Relaxed structures from a DFT study of Ta((CH3)3CN)(N(CH3)2)2 adsorbed on N-terminated ε-TaN(10-11)

They can include metastable forms and reference structures, such as a clean host or a free molecule. Learned potentials proposed many of the starting structures, and made any amorphous part.

A slab (C8H21N87Ta85), relaxed in rev-vdW-DF2 with the first 98 atoms held:
201
Lattice="14.9646 0 0 -5.2147 13.088 0 0 0 27.5" pbc="T T F"
N 11.251 1.442 6
N 1.955 3.312 6
N 7.623 5.182 6
N -1.673 7.051 6
N 3.996 8.921 6
N 9.664 10.791 6
N 0.368 12.661 6
Ta 7.607 0.112 6.553
Ta 13.276 1.981 6.553
Ta 3.98 3.851 6.553
Ta 9.648 5.721 6.553
Ta 0.352 7.59 6.553
Ta 6.02 9.46 6.553
Ta -3.276 11.33 6.553
N 3.023 0.073 6.961
Ta 1.599 1.541 6.961
N 8.692 1.943 6.961
Ta 7.267 3.411 6.961
N -0.604 3.812 6.961
Ta -2.029 5.281 6.961
N 5.064 5.682 6.961
Ta 3.64 7.15 6.961
N 10.732 7.552 6.961
Ta 9.308 9.02 6.961
N 1.436 9.422 6.961
Ta 0.012 10.89 6.961
N 7.105 11.291 6.961
Ta 5.68 12.76 6.961
Ta 4.886 1.101 7.369
Ta 10.555 2.971 7.369
Ta 1.259 4.841 7.369
Ta 6.927 6.711 7.369
Ta -2.369 8.58 7.369
Ta 3.3 10.45 7.369
Ta 8.968 12.32 7.369
N -0.182 1.239 7.922
N 5.487 3.109 7.922
N 11.155 4.979 7.922
N 1.859 6.848 7.922
N 7.527 8.718 7.922
N -1.769 10.588 7.922
N 3.9 12.457 7.922
N 6.716 0.673 8.447
N 12.385 2.542 8.447
N 3.089 4.412 8.447
N 8.757 6.282 8.447
N -0.539 8.151 8.447
N 5.129 10.021 8.447
N -4.167 11.891 8.447
Ta 8.741 1.212 9
Ta -0.555 3.081 9
Ta 5.113 4.951 9
Ta 10.782 6.821 9
Ta 1.486 8.69 9
Ta 7.154 10.56 9
Ta -2.142 12.43 9
Ta 12.029 0.772 9.408
N 4.157 1.173 9.408
Ta 2.733 2.641 9.408
N 9.826 3.043 9.408
Ta 8.401 4.511 9.408
N 0.529 4.912 9.408
Ta -0.895 6.381 9.408
N 6.198 6.782 9.408
Ta 4.773 8.251 9.408
N -3.098 8.652 9.408
Ta 10.442 10.12 9.408
N 2.57 10.521 9.408
Ta 1.146 11.99 9.408
N 8.239 12.391 9.408
Ta 0.352 0.332 9.816
Ta 6.02 2.201 9.816
Ta 11.689 4.071 9.816
Ta 2.393 5.941 9.816
Ta 8.061 7.811 9.816
Ta -1.235 9.68 9.816
Ta 4.433 11.55 9.816
N 10.248 0.469 10.369
N 0.952 2.339 10.369
N 6.62 4.209 10.369
N 12.289 6.078 10.369
N 2.993 7.948 10.369
N 8.661 9.818 10.369
N -0.635 11.688 10.369
N 7.85 1.772 10.894
N -1.446 3.642 10.894
N 4.223 5.512 10.894
N 9.891 7.382 10.894
N 0.595 9.251 10.894
N 6.263 11.121 10.894
N -3.033 12.991 10.894
Ta 4.206 0.442 11.447
Ta 9.875 2.312 11.447
Ta 0.579 4.181 11.447
Ta 6.247 6.051 11.447
Ta -3.049 7.921 11.447
Ta 2.619 9.79 11.447
Ta 8.288 11.66 11.447
Ta 9.554 5.607 11.85
Ta 5.922 9.345 11.848
N -1.973 9.766 11.815
N 14.596 0.393 11.862
Ta 13.182 1.863 11.856
N 5.293 2.264 11.858
Ta 3.881 3.736 11.853
N 10.966 4.133 11.854
N 1.662 6.009 11.863
Ta 0.246 7.479 11.862
N 7.343 7.882 11.864
Ta -3.392 11.22 11.856
N 3.707 11.612 11.859
Ta 2.297 13.083 11.852
Ta 1.486 1.433 12.266
Ta 7.153 3.298 12.265
Ta 12.832 5.17 12.27
Ta 3.526 7.038 12.266
Ta 9.202 8.933 12.281
Ta -0.09 10.783 12.252
Ta 5.569 12.644 12.269
N 11.393 1.567 12.793
N 2.094 3.45 12.795
N 7.767 5.315 12.792
N -1.539 7.178 12.813
N 4.137 9.051 12.793
N 9.789 10.917 12.815
N 0.512 12.799 12.793
N 3.302 0.966 13.329
N 8.968 2.823 13.332
N 5.345 6.569 13.337
N 11.018 8.438 13.342
N 1.722 10.298 13.343
N 7.391 12.173 13.341
N -0.327 4.707 13.378
Ta 5.378 1.603 13.937
Ta 11.037 3.455 13.923
Ta 1.743 5.346 13.944
Ta 7.422 7.218 13.937
Ta -1.871 9.067 13.851
Ta 3.784 10.943 13.934
Ta 9.491 12.786 13.932
Ta -2.304 12.254 14.25
Ta 8.562 1.028 14.271
N 0.775 1.538 14.326
Ta -0.728 2.89 14.276
N 6.429 3.421 14.324
Ta 4.935 4.777 14.276
N 12.077 5.256 14.285
Ta 10.618 6.632 14.278
N 2.783 7.173 14.317
Ta 1.277 8.511 14.271
N 8.464 9.04 14.309
Ta 6.965 10.375 14.263
N -0.811 10.902 14.273
N 4.846 12.767 14.324
Ta 11.96 0.733 14.595
Ta 2.659 2.613 14.593
Ta 8.325 4.474 14.588
Ta 4.691 8.216 14.594
Ta 1.063 11.953 14.608
Ta -1.051 6.309 14.7
Ta 10.464 9.975 14.752
N 8.854 6.292 15.142
N 6.808 0.692 15.157
N 12.475 2.563 15.16
N 3.177 4.444 15.162
N 5.217 10.04 15.161
N -4.034 11.894 15.15
N -0.508 8.255 15.255
Ta -2.218 8.51 16.55
N 10.801 9.029 16.561
H 0.584 10.879 16.762
H 11.309 5.669 16.856
N -1.655 6.419 16.869
H 8.253 8.105 16.968
H 12.55 4.453 17.214
H 8.631 10.581 17.241
H -1.421 12.088 17.305
C 12.264 5.506 17.377
H 0.361 6.906 17.379
H 0.76 9.206 17.361
N -1.206 9.988 17.487
C 0.222 10.142 17.546
H 9.367 6.939 17.699
H -2.922 11.228 17.689
H -0.137 5.257 17.812
C -0.475 6.307 17.763
C 8.938 7.944 17.81
C 10.026 9.02 17.849
C -1.845 11.242 17.886
C 9.356 10.387 18.049
H 10.079 11.213 18.048
H 12.103 5.668 18.458
H 0.544 10.568 18.513
H 8.359 7.977 18.747
H -0.726 6.645 18.788
H 11.479 7.755 18.909
C 10.959 8.722 19.041
H 8.81 10.401 19.005
H -1.668 11.455 18.958
H -3.26 9.512 19.201
H 10.371 8.627 19.968

A slab (C8H21N87Ta85), relaxed in rev-vdW-DF2 with the first 98 atoms held:
201
Lattice="14.9646 0 0 -5.2147 13.088 0 0 0 27.5" pbc="T T F"
N 11.251 1.442 6
N 1.955 3.312 6
N 7.623 5.182 6
N -1.673 7.051 6
N 3.996 8.921 6
N 9.664 10.791 6
N 0.368 12.661 6
Ta 7.607 0.112 6.553
Ta 13.276 1.981 6.553
Ta 3.98 3.851 6.553
Ta 9.648 5.721 6.553
Ta 0.352 7.59 6.553
Ta 6.02 9.46 6.553
Ta -3.276 11.33 6.553
N 3.023 0.073 6.961
Ta 1.599 1.541 6.961
N 8.692 1.943 6.961
Ta 7.267 3.411 6.961
N -0.604 3.812 6.961
Ta -2.029 5.281 6.961
N 5.064 5.682 6.961
Ta 3.64 7.15 6.961
N 10.732 7.552 6.961
Ta 9.308 9.02 6.961
N 1.436 9.422 6.961
Ta 0.012 10.89 6.961
N 7.105 11.291 6.961
Ta 5.68 12.76 6.961
Ta 4.886 1.101 7.369
Ta 10.555 2.971 7.369
Ta 1.259 4.841 7.369
Ta 6.927 6.711 7.369
Ta -2.369 8.58 7.369
Ta 3.3 10.45 7.369
Ta 8.968 12.32 7.369
N -0.182 1.239 7.922
N 5.487 3.109 7.922
N 11.155 4.979 7.922
N 1.859 6.848 7.922
N 7.527 8.718 7.922
N -1.769 10.588 7.922
N 3.9 12.457 7.922
N 6.716 0.673 8.447
N 12.385 2.542 8.447
N 3.089 4.412 8.447
N 8.757 6.282 8.447
N -0.539 8.151 8.447
N 5.129 10.021 8.447
N -4.167 11.891 8.447
Ta 8.741 1.212 9
Ta -0.555 3.081 9
Ta 5.113 4.951 9
Ta 10.782 6.821 9
Ta 1.486 8.69 9
Ta 7.154 10.56 9
Ta -2.142 12.43 9
Ta 12.029 0.772 9.408
N 4.157 1.173 9.408
Ta 2.733 2.641 9.408
N 9.826 3.043 9.408
Ta 8.401 4.511 9.408
N 0.529 4.912 9.408
Ta -0.895 6.381 9.408
N 6.198 6.782 9.408
Ta 4.773 8.251 9.408
N -3.098 8.652 9.408
Ta 10.442 10.12 9.408
N 2.57 10.521 9.408
Ta 1.146 11.99 9.408
N 8.239 12.391 9.408
Ta 0.352 0.332 9.816
Ta 6.02 2.201 9.816
Ta 11.689 4.071 9.816
Ta 2.393 5.941 9.816
Ta 8.061 7.811 9.816
Ta -1.235 9.68 9.816
Ta 4.433 11.55 9.816
N 10.248 0.469 10.369
N 0.952 2.339 10.369
N 6.62 4.209 10.369
N 12.289 6.078 10.369
N 2.993 7.948 10.369
N 8.661 9.818 10.369
N -0.635 11.688 10.369
N 7.85 1.772 10.894
N -1.446 3.642 10.894
N 4.223 5.512 10.894
N 9.891 7.382 10.894
N 0.595 9.251 10.894
N 6.263 11.121 10.894
N -3.033 12.991 10.894
Ta 4.206 0.442 11.447
Ta 9.875 2.312 11.447
Ta 0.579 4.181 11.447
Ta 6.247 6.051 11.447
Ta -3.049 7.921 11.447
Ta 2.619 9.79 11.447
Ta 8.288 11.66 11.447
N 14.579 0.418 11.815
Ta 5.926 9.346 11.85
Ta 2.295 13.084 11.848
Ta 13.16 1.871 11.856
N 5.294 2.263 11.859
Ta 3.884 3.735 11.852
N 10.969 4.132 11.862
Ta 9.555 5.603 11.857
N 1.666 6.003 11.858
Ta 0.254 7.476 11.853
N 7.338 7.873 11.854
N -1.966 9.748 11.863
Ta -3.381 11.219 11.862
N 3.715 11.621 11.864
Ta 1.496 1.434 12.252
Ta 7.155 3.296 12.269
Ta 12.823 5.172 12.266
Ta 3.525 7.037 12.265
Ta 9.205 8.91 12.27
Ta -0.101 10.777 12.266
Ta 5.575 12.672 12.281
N 11.375 1.569 12.815
N 2.099 3.451 12.793
N 7.765 5.307 12.793
N -1.533 7.189 12.795
N 4.139 9.054 12.791
N 9.798 10.918 12.813
N 0.509 12.79 12.793
N 3.309 0.95 13.343
N 8.978 2.824 13.341
N -0.326 4.705 13.329
N 5.34 6.562 13.332
N 1.717 10.309 13.337
N 7.39 12.177 13.342
N 11.01 8.447 13.377
Ta 5.371 1.594 13.934
Ta 11.078 3.437 13.932
Ta 1.75 5.342 13.937
Ta 7.41 7.194 13.923
Ta -1.884 9.085 13.944
Ta 3.795 10.957 13.937
Ta 9.466 12.806 13.851
Ta 8.552 1.026 14.263
N 0.775 1.553 14.273
Ta -0.717 2.906 14.25
N 6.433 3.418 14.324
Ta 4.935 4.768 14.271
N 12.112 5.277 14.326
Ta 10.609 6.629 14.276
N 2.801 7.16 14.324
Ta 1.307 8.516 14.276
N 8.45 8.995 14.286
Ta 6.991 10.371 14.28
N -0.845 10.912 14.317
Ta -2.351 12.251 14.271
N 4.836 12.779 14.309
Ta 2.65 2.604 14.608
Ta 8.333 4.472 14.595
Ta -0.969 6.352 14.593
Ta 4.698 8.213 14.588
Ta 1.063 11.956 14.594
Ta 10.287 10.048 14.7
Ta 12.05 0.626 14.751
N 5.226 10.031 15.141
N 6.804 0.692 15.161
N 12.518 2.545 15.151
N 3.181 4.431 15.157
N 8.847 6.302 15.16
N -0.45 8.183 15.162
N -4.135 11.994 15.255
Ta 9.117 12.246 16.55
N 7.171 12.763 16.558
H 2.164 1.531 16.764
H 7.696 9.389 16.86
N 9.689 10.157 16.871
H 4.616 11.851 16.958
H 10.222 1.233 17.237
H 8.949 8.187 17.227
H 0.157 2.736 17.31
C 8.652 9.238 17.384
H -3.261 10.66 17.375
H -2.87 12.947 17.364
N 0.376 0.636 17.489
C 1.804 0.794 17.548
H 13.622 1.872 17.691
H 5.724 10.674 17.681
H 11.219 9.008 17.812
C 10.873 10.055 17.762
C 5.3 11.68 17.799
C 6.393 12.751 17.845
C -0.266 1.889 17.89
C 10.94 1.031 18.049
H 11.666 1.855 18.059
H 2.125 1.221 18.516
H 8.489 9.404 18.464
H 4.721 11.71 18.736
H 10.622 10.393 18.787
H 7.836 11.475 18.901
H 10.388 1.041 19.002
H -0.091 2.1 18.962
C 7.322 12.445 19.036
H 13.289 0.141 19.198
H 6.734 12.353 19.962

A slab (C8H21N87Ta85), relaxed in rev-vdW-DF2 with the first 98 atoms held:
201
Lattice="14.9646 0 0 -5.2147 13.088 0 0 0 27.5" pbc="T T F"
N 11.251 1.442 6
N 1.955 3.312 6
N 7.623 5.182 6
N -1.673 7.051 6
N 3.996 8.921 6
N 9.664 10.791 6
N 0.368 12.661 6
Ta 7.607 0.112 6.553
Ta 13.276 1.981 6.553
Ta 3.98 3.851 6.553
Ta 9.648 5.721 6.553
Ta 0.352 7.59 6.553
Ta 6.02 9.46 6.553
Ta -3.276 11.33 6.553
N 3.023 0.073 6.961
Ta 1.599 1.541 6.961
N 8.692 1.943 6.961
Ta 7.267 3.411 6.961
N -0.604 3.812 6.961
Ta -2.029 5.281 6.961
N 5.064 5.682 6.961
Ta 3.64 7.15 6.961
N 10.732 7.552 6.961
Ta 9.308 9.02 6.961
N 1.436 9.422 6.961
Ta 0.012 10.89 6.961
N 7.105 11.291 6.961
Ta 5.68 12.76 6.961
Ta 4.886 1.101 7.369
Ta 10.555 2.971 7.369
Ta 1.259 4.841 7.369
Ta 6.927 6.711 7.369
Ta -2.369 8.58 7.369
Ta 3.3 10.45 7.369
Ta 8.968 12.32 7.369
N -0.182 1.239 7.922
N 5.487 3.109 7.922
N 11.155 4.979 7.922
N 1.859 6.848 7.922
N 7.527 8.718 7.922
N -1.769 10.588 7.922
N 3.9 12.457 7.922
N 6.716 0.673 8.447
N 12.385 2.542 8.447
N 3.089 4.412 8.447
N 8.757 6.282 8.447
N -0.539 8.151 8.447
N 5.129 10.021 8.447
N -4.167 11.891 8.447
Ta 8.741 1.212 9
Ta -0.555 3.081 9
Ta 5.113 4.951 9
Ta 10.782 6.821 9
Ta 1.486 8.69 9
Ta 7.154 10.56 9
Ta -2.142 12.43 9
Ta 12.029 0.772 9.408
N 4.157 1.173 9.408
Ta 2.733 2.641 9.408
N 9.826 3.043 9.408
Ta 8.401 4.511 9.408
N 0.529 4.912 9.408
Ta -0.895 6.381 9.408
N 6.198 6.782 9.408
Ta 4.773 8.251 9.408
N -3.098 8.652 9.408
Ta 10.442 10.12 9.408
N 2.57 10.521 9.408
Ta 1.146 11.99 9.408
N 8.239 12.391 9.408
Ta 0.352 0.332 9.816
Ta 6.02 2.201 9.816
Ta 11.689 4.071 9.816
Ta 2.393 5.941 9.816
Ta 8.061 7.811 9.816
Ta -1.235 9.68 9.816
Ta 4.433 11.55 9.816
N 10.248 0.469 10.369
N 0.952 2.339 10.369
N 6.62 4.209 10.369
N 12.289 6.078 10.369
N 2.993 7.948 10.369
N 8.661 9.818 10.369
N -0.635 11.688 10.369
N 7.85 1.772 10.894
N -1.446 3.642 10.894
N 4.223 5.512 10.894
N 9.891 7.382 10.894
N 0.595 9.251 10.894
N 6.263 11.121 10.894
N -3.033 12.991 10.894
Ta 4.206 0.442 11.447
Ta 9.875 2.312 11.447
Ta 0.579 4.181 11.447
Ta 6.247 6.051 11.447
Ta -3.049 7.921 11.447
Ta 2.619 9.79 11.447
Ta 8.288 11.66 11.447
Ta 13.181 1.867 11.85
Ta 9.55 5.605 11.848
N 1.655 6.027 11.815
N 14.594 0.394 11.854
N 5.289 2.27 11.863
Ta 3.874 3.74 11.862
N 10.97 4.142 11.864
Ta 0.236 7.48 11.856
N 7.335 7.872 11.859
Ta 5.925 9.344 11.852
N -1.955 9.741 11.862
Ta -3.369 11.212 11.857
N 3.707 11.613 11.858
Ta 2.294 13.085 11.853
Ta 1.496 1.431 12.269
Ta 7.154 3.299 12.266
Ta 12.83 5.193 12.281
Ta 3.537 7.043 12.252
Ta 9.196 8.905 12.269
Ta -0.101 10.782 12.266
Ta 5.566 12.646 12.265
N 11.394 1.576 12.792
N 2.089 3.439 12.813
N 7.764 5.311 12.793
N -1.548 7.178 12.815
N 4.14 9.06 12.793
N 9.806 10.916 12.793
N 0.507 12.798 12.795
N 8.973 2.83 13.337
N -0.319 4.698 13.342
N 5.35 6.559 13.343
N 11.019 8.434 13.341
N 1.715 10.315 13.329
N 7.381 12.172 13.332
N 3.301 0.968 13.377
Ta 5.371 1.606 13.944
Ta 11.05 3.478 13.937
Ta 1.757 5.327 13.852
Ta 7.412 7.203 13.934
Ta -1.846 9.047 13.932
Ta 3.791 10.952 13.937
Ta 9.451 12.803 13.923
Ta 8.563 1.037 14.276
N 0.74 1.516 14.285
Ta -0.719 2.893 14.279
N 6.41 3.433 14.317
Ta 4.904 4.772 14.271
N 12.092 5.301 14.309
Ta 10.592 6.635 14.263
N 2.817 7.162 14.274
Ta 1.325 8.515 14.25
N 8.474 9.027 14.324
Ta 6.976 10.377 14.271
N -0.811 10.887 14.326
Ta -2.315 12.239 14.276
N 4.842 12.77 14.324
Ta 11.953 0.735 14.589
Ta 8.318 4.477 14.594
Ta 4.691 8.213 14.608
Ta 10.373 10.081 14.595
Ta 1.072 11.962 14.593
Ta 2.577 2.569 14.7
Ta -0.872 6.236 14.751
N 12.481 2.553 15.142
N 6.806 0.704 15.162
N 8.845 6.301 15.161
N -0.406 8.155 15.15
N 5.221 10.041 15.157
N -4.077 11.912 15.159
N 3.12 4.515 15.255
Ta 1.409 4.768 16.551
N -0.536 5.292 16.56
H 4.221 7.119 16.772
H -0.026 1.926 16.86
N 1.974 2.678 16.87
H 11.867 4.4 16.956
H 1.217 0.712 17.218
H -2.69 6.869 17.23
H 2.223 8.343 17.315
C 0.93 1.765 17.38
H 3.993 3.162 17.375
H 4.385 5.447 17.375
N 2.422 6.241 17.493
C 3.852 6.386 17.556
H 12.964 3.217 17.686
H 0.714 7.491 17.687
H 3.492 1.516 17.813
C 3.156 2.566 17.762
C 12.547 4.227 17.8
C -1.316 5.29 17.844
C 1.789 7.499 17.891
C -1.974 6.664 18.043
H -1.242 7.483 18.051
H 0.769 1.927 18.462
H 4.173 6.811 18.524
H 11.966 4.266 18.735
H 2.908 2.907 18.787
H 0.115 4.008 18.909
C -0.39 4.983 19.038
H -2.527 6.681 18.995
H 1.961 7.707 18.964
H 0.368 5.762 19.196
H -0.98 4.903 19.964

A slab (C8H21N87Ta85), relaxed in rev-vdW-DF2 with the first 98 atoms held:
201
Lattice="14.9646 0 0 -5.2147 13.088 0 0 0 27.5" pbc="T T F"
N 11.251 1.442 6
N 1.955 3.312 6
N 7.623 5.182 6
N -1.673 7.051 6
N 3.996 8.921 6
N 9.664 10.791 6
N 0.368 12.661 6
Ta 7.607 0.112 6.553
Ta 13.276 1.981 6.553
Ta 3.98 3.851 6.553
Ta 9.648 5.721 6.553
Ta 0.352 7.59 6.553
Ta 6.02 9.46 6.553
Ta -3.276 11.33 6.553
N 3.023 0.073 6.961
Ta 1.599 1.541 6.961
N 8.692 1.943 6.961
Ta 7.267 3.411 6.961
N -0.604 3.812 6.961
Ta -2.029 5.281 6.961
N 5.064 5.682 6.961
Ta 3.64 7.15 6.961
N 10.732 7.552 6.961
Ta 9.308 9.02 6.961
N 1.436 9.422 6.961
Ta 0.012 10.89 6.961
N 7.105 11.291 6.961
Ta 5.68 12.76 6.961
Ta 4.886 1.101 7.369
Ta 10.555 2.971 7.369
Ta 1.259 4.841 7.369
Ta 6.927 6.711 7.369
Ta -2.369 8.58 7.369
Ta 3.3 10.45 7.369
Ta 8.968 12.32 7.369
N -0.182 1.239 7.922
N 5.487 3.109 7.922
N 11.155 4.979 7.922
N 1.859 6.848 7.922
N 7.527 8.718 7.922
N -1.769 10.588 7.922
N 3.9 12.457 7.922
N 6.716 0.673 8.447
N 12.385 2.542 8.447
N 3.089 4.412 8.447
N 8.757 6.282 8.447
N -0.539 8.151 8.447
N 5.129 10.021 8.447
N -4.167 11.891 8.447
Ta 8.741 1.212 9
Ta -0.555 3.081 9
Ta 5.113 4.951 9
Ta 10.782 6.821 9
Ta 1.486 8.69 9
Ta 7.154 10.56 9
Ta -2.142 12.43 9
Ta 12.029 0.772 9.408
N 4.157 1.173 9.408
Ta 2.733 2.641 9.408
N 9.826 3.043 9.408
Ta 8.401 4.511 9.408
N 0.529 4.912 9.408
Ta -0.895 6.381 9.408
N 6.198 6.782 9.408
Ta 4.773 8.251 9.408
N -3.098 8.652 9.408
Ta 10.442 10.12 9.408
N 2.57 10.521 9.408
Ta 1.146 11.99 9.408
N 8.239 12.391 9.408
Ta 0.352 0.332 9.816
Ta 6.02 2.201 9.816
Ta 11.689 4.071 9.816
Ta 2.393 5.941 9.816
Ta 8.061 7.811 9.816
Ta -1.235 9.68 9.816
Ta 4.433 11.55 9.816
N 10.248 0.469 10.369
N 0.952 2.339 10.369
N 6.62 4.209 10.369
N 12.289 6.078 10.369
N 2.993 7.948 10.369
N 8.661 9.818 10.369
N -0.635 11.688 10.369
N 7.85 1.772 10.894
N -1.446 3.642 10.894
N 4.223 5.512 10.894
N 9.891 7.382 10.894
N 0.595 9.251 10.894
N 6.263 11.121 10.894
N -3.033 12.991 10.894
Ta 4.206 0.442 11.447
Ta 9.875 2.312 11.447
Ta 0.579 4.181 11.447
Ta 6.247 6.051 11.447
Ta -3.049 7.921 11.447
Ta 2.619 9.79 11.447
Ta 8.288 11.66 11.447
Ta 0.261 7.476 11.846
N -1.967 9.749 11.849
N 14.596 0.389 11.859
Ta 13.184 1.864 11.851
N 5.301 2.258 11.853
Ta 3.89 3.733 11.853
N 10.966 4.14 11.859
Ta 9.552 5.613 11.86
N 1.677 6.011 11.861
N 7.325 7.873 11.87
Ta 5.922 9.35 11.859
Ta -3.391 11.213 11.853
N 3.706 11.619 11.851
Ta 2.291 13.085 11.853
Ta 1.486 1.43 12.267
Ta 7.156 3.294 12.263
Ta 12.835 5.171 12.265
Ta 3.533 7.056 12.272
Ta 9.195 8.898 12.286
Ta -0.104 10.778 12.264
Ta 5.562 12.661 12.263
N 11.395 1.584 12.792
N 2.098 3.448 12.795
N 7.759 5.308 12.797
N -1.52 7.186 12.786
N 4.139 9.059 12.812
N 9.788 10.904 12.815
N 0.504 12.79 12.795
N 3.298 0.96 13.335
N 8.978 2.837 13.326
N -0.314 4.696 13.336
N 11.029 8.455 13.338
N 1.71 10.318 13.329
N 7.378 12.191 13.321
N 5.328 6.551 13.383
Ta 5.376 1.595 13.934
Ta 11.055 3.482 13.934
Ta 1.754 5.352 13.929
Ta 7.352 7.13 13.938
Ta -1.865 9.072 13.918
Ta 3.78 10.959 13.925
Ta 9.47 12.808 13.935
Ta 4.943 4.719 14.243
Ta 8.551 1.046 14.277
N 0.77 1.55 14.323
Ta -0.732 2.899 14.269
N 6.459 3.382 14.329
N 12.131 5.292 14.327
Ta 10.665 6.67 14.273
N 2.789 7.173 14.281
Ta 1.309 8.528 14.262
N 8.415 8.982 14.333
Ta 6.962 10.422 14.26
N -0.828 10.894 14.325
Ta -2.336 12.238 14.258
N 4.839 12.796 14.319
Ta 11.955 0.744 14.592
Ta 2.662 2.611 14.589
Ta 8.343 4.438 14.58
Ta -0.962 6.356 14.591
Ta 1.06 11.96 14.6
Ta 4.694 8.234 14.668
Ta 10.358 10.012 14.709
N 5.213 10.135 15.128
N -4.062 11.916 15.147
N 6.798 0.69 15.167
N 12.48 2.569 15.16
N 3.187 4.445 15.153
N 8.883 6.303 15.238
N -0.441 8.181 15.163
N 6.538 7.73 15.937
Ta 8.659 7.969 16.316
H 3.881 6.577 16.396
H 3.891 8.399 16.721
N 9.799 9.763 16.845
H 5.904 5.193 16.941
C 4.282 7.39 17.032
H 7.986 10.88 16.999
H 9.854 5.091 17.09
C 5.81 7.349 17.214
H -3.277 8.839 17.207
H 9.461 11.812 17.325
H -3.298 10.621 17.412
C 8.983 10.827 17.468
C 11.095 9.689 17.568
C 6.167 5.944 17.709
H 7.241 5.865 17.919
H 5.803 9.41 17.901
N 9.341 6.969 17.954
H 3.778 7.258 18.002
C 9.836 5.6 18.063
C 6.139 8.426 18.26
H 10.867 5.587 18.468
H 7.221 8.477 18.458
H 5.606 5.699 18.626
H 8.859 10.645 18.553
H 10.928 9.576 18.652
H 9.211 5.005 18.76
H 5.655 8.206 19.225
C 9.388 7.568 19.285
H 9.088 8.624 19.277
H 10.405 7.51 19.717
H 8.706 7.031 19.976
